Relaxed surfaces of Y3ThSbO5 (Imm2)

Miller indices refer to the conventional cell with roughly a = 3.9 Å, b = 3.9 Å, c = 23.0 Å. A slab's termination, or an adsorbate's site, needn't be the most stable one. Unless it was free, the lattice is the bulk crystal's, which may come from another functional.

A (101) slab (30 O, 6 Sb, 6 Th and 18 Y atoms), relaxed in r2SCAN with the first 22 atoms held:
60
Lattice="7.7901 0 0 -1.9475 11.8286 0 0 0 27.1562" pbc="T T F"
Sb 0 5.135 11.655
Sb 3.895 5.135 11.655
O 1.948 8.168 12.162
O 5.843 8.168 12.162
Y 0 9.332 12.357
Y 3.895 9.332 12.357
O 1.948 10.919 12.622
O 5.843 10.919 12.622
O 0 1.796 13.074
O 3.895 1.796 13.074
Th 1.948 2.949 13.266
Th 5.843 2.949 13.266
Y 1.948 6.83 13.915
Y 5.843 6.83 13.915
O 0 8.092 14.126
O 3.895 8.092 14.126
Y 0 0.138 14.773
Y 3.895 0.138 14.773
O 1.948 1.129 14.939
O 5.843 1.129 14.939
Sb 0 4.493 15.501
Sb 3.895 4.493 15.501
Sb 0.003 5.599 8.043
O 1.957 9.096 8.432
O 5.836 9.104 8.439
Y 0.004 9.889 8.716
Y 3.894 9.89 8.773
O 3.897 2.414 9
O -0.006 2.152 9.209
Th 1.89 3.336 9.417
Th 5.897 3.35 9.424
Y 1.901 7.421 10.082
Y 5.891 7.424 10.082
O 0.018 11.378 10.235
O 3.895 8.376 10.261
O 0.001 8.492 10.312
O 3.882 11.321 10.331
Y 0.002 0.614 11.05
Y 3.893 0.606 11.067
O 1.969 2.033 11.191
O 5.819 2.027 11.185
O 1.963 7.497 16.028
O 5.837 7.517 16.03
Y 3.892 8.647 16.237
Y 0.016 8.513 16.306
O 5.784 10.278 16.33
O 1.972 10.246 16.362
O 3.891 1.14 16.833
O -0.002 1.239 16.93
Th 2.002 2.314 17.159
Th 5.787 2.28 17.156
Y 2.052 6.203 17.747
Y 5.757 6.204 17.736
O 0.009 7.097 18.013
O 3.9 7.398 18.017
Y 1.91 11.319 18.249
Y 5.871 11.317 18.213
O 5.842 0.247 18.534
O 1.94 0.407 18.553
Sb 3.921 3.88 19.244

A (101) slab (15 O, 3 Sb, 3 Th and 9 Y atoms), relaxed in r2SCAN with the first 11 atoms held:
30
Lattice="3.895 0 0 -1.9475 11.8286 0 0 0 27.8839" pbc="T T F"
O 1.948 1.771 11.821
Sb 0 5.135 12.383
O 1.948 8.168 12.89
Y 0 9.332 13.084
O 1.948 10.919 13.349
O 0 1.796 13.802
Th 1.948 2.949 13.994
Y 1.948 6.83 14.643
O 0 8.092 14.854
Y 0 0.138 15.501
O 1.948 1.129 15.666
Y 0 1.031 8.254
O 1.948 2.107 8.252
O 1.948 8.611 8.966
Y 0 9.667 9.07
O 1.948 11.367 9.805
O 0 2.364 10.053
Th 1.948 3.404 10.135
Y 1.948 7.462 10.846
O 0 8.655 10.973
Y 0 0.675 11.792
Sb 0 4.476 16.247
O 1.948 10.121 16.515
O 1.948 7.441 16.778
Y 0 8.869 16.893
O 0 1.092 17.697
Th 1.948 2.17 17.798
Y 1.948 6.809 18.759
O 0 7.874 18.854
Sb 0 4.319 19.225

A (015) slab (20 O, 4 Sb, 4 Th and 12 Y atoms), relaxed in r2SCAN with the first 18 atoms held:
40
Lattice="3.8987 0 0 1.9494 15.1966 0 0 0 26.4815" pbc="T T F"
O 1.949 12.437 10.933
O 3.899 9.352 10.971
Y 1.949 14.92 11.397
Y 1.949 2.669 11.475
Sb 3.899 5.486 11.661
Y 3.899 11.372 11.822
Th 1.949 8.186 11.944
O 3.899 1.878 12.136
O 1.949 10.331 12.691
O 1.949 2.934 13.791
O 1.949 14.933 13.923
O 3.899 11.848 13.961
Y 3.899 2.219 14.388
Y 1.949 5.165 14.466
Sb 3.899 7.982 14.651
Y 3.899 13.868 14.812
Th 1.949 10.682 14.935
O 3.899 4.374 15.126
O 3.899 13.153 7.984
O 3.899 6.727 8.078
Sb 3.899 2.921 8.436
O 1.949 10.198 8.437
Y 1.949 0.185 8.58
Y 1.949 12.434 8.62
Th 1.949 5.751 8.827
Y 3.899 8.931 8.81
O 1.949 14.659 9.174
O 1.949 7.792 9.697
O 1.949 0.425 10.824
O 1.949 12.862 15.695
O 1.949 5.387 16.722
O 3.899 2.114 16.858
O 3.899 14.351 16.991
Y 3.899 4.596 17.284
Y 1.949 7.483 17.514
Sb 3.899 10.571 17.775
Y 1.949 1.15 17.914
Th 1.949 13.253 17.88
O 3.899 6.691 18.149
O 3.899 0.05 18.745

A (105) slab (20 O, 4 Sb, 4 Th and 12 Y atoms), relaxed in r2SCAN with the first 20 atoms held:
40
Lattice="3.895 0 0 -1.9475 15.2025 0 0 0 26.4223" pbc="T T F"
O 1.948 4.355 10.802
O 1.948 11.101 11.357
Y 1.948 2.314 11.637
Y 0 5.261 11.559
Sb 1.948 14.699 11.823
Y 1.948 8.811 11.984
Th 0 11.998 12.106
O 0 3.297 12.458
O 1.948 6.496 12.591
O 0 9.582 12.628
O 1.948 1.856 13.794
O 1.948 8.602 14.349
Y 0 2.762 14.551
Y 0 15.017 14.629
Sb 1.948 12.199 14.815
Y 1.948 6.311 14.976
Th 0 9.498 15.098
O 0 0.797 15.45
O 1.948 3.997 15.583
O 0 7.082 15.62
O 1.948 6.771 7.701
Y 0 7.67 8.369
O 1.948 13.469 8.361
Sb 0 2.05 8.623
Y 1.948 4.787 8.694
Th 0 14.407 9.011
Y 1.948 11.159 9.16
O 0 5.804 9.432
O 1.948 8.886 9.662
O 0 12.062 9.705
O 0 14.512 16.773
O 1.948 6.185 17.299
Y 0 0.317 17.599
Y 1.948 3.829 17.816
Y 0 12.646 17.761
O 1.948 1.733 18.04
Th 0 6.956 18.007
Sb 1.948 9.616 17.963
O 0 4.701 18.489
O 1.948 13.449 18.454

A (013) slab (30 O, 6 Sb, 6 Th and 18 Y atoms), relaxed in r2SCAN with the first 24 atoms held:
60
Lattice="7.7974 0 0 1.9494 13.048 0 0 0 26.0682" pbc="T T F"
Sb 1.949 9.554 11.293
Sb 5.848 9.554 11.293
O 3.899 0.428 11.507
O 7.797 0.428 11.507
O 1.949 3.439 12.177
O 5.848 3.439 12.177
Th 3.899 12.117 12.187
Th 7.797 12.117 12.187
Y 3.899 2.198 12.798
Y 7.797 2.198 12.798
O 3.899 6.582 12.781
O 7.797 6.582 12.781
Y 1.949 5.75 13.198
Y 5.848 5.75 13.198
O 1.949 0.986 13.405
O 5.848 0.986 13.405
Y 3.899 8.599 13.949
Y 7.797 8.599 13.949
O 1.949 7.677 14.411
O 5.848 7.677 14.411
Sb 1.949 11.298 14.775
Sb 5.848 11.298 14.775
O 3.899 2.172 14.99
O 7.797 2.172 14.99
Sb 1.947 8.003 7.972
O 5.848 11.495 8.063
O 1.948 11.689 8.112
Th 3.834 10.528 8.655
Th 7.86 10.527 8.655
O 1.966 1.8 9.203
O 5.831 1.809 9.212
Y 3.9 0.524 9.299
Y 7.794 0.592 9.306
O 3.9 4.71 9.501
O 7.798 4.687 9.513
Y 1.957 3.92 9.924
O 3.906 12.287 9.93
O 7.79 12.289 9.928
Y 5.843 3.934 9.953
Y 7.846 6.747 10.444
Y 3.852 6.754 10.439
O 5.849 6.029 10.902
O 1.952 5.938 11.001
O 6.302 5.169 15.424
O 2.1 5.074 15.598
Th 1.933 0.858 15.654
Th 5.824 0.958 15.673
O 7.823 8.141 16.183
O 3.922 8.169 16.166
Y 7.747 3.88 16.38
Y 3.684 3.772 16.544
Y 5.872 7.2 16.503
Y 1.995 7.26 16.526
O 5.849 2.766 16.889
O 1.893 2.639 16.954
Y 7.778 9.909 17.434
Y 3.977 9.909 17.452
Sb 5.859 12.495 17.789
O 5.878 8.964 17.921
O 1.976 9.159 17.915
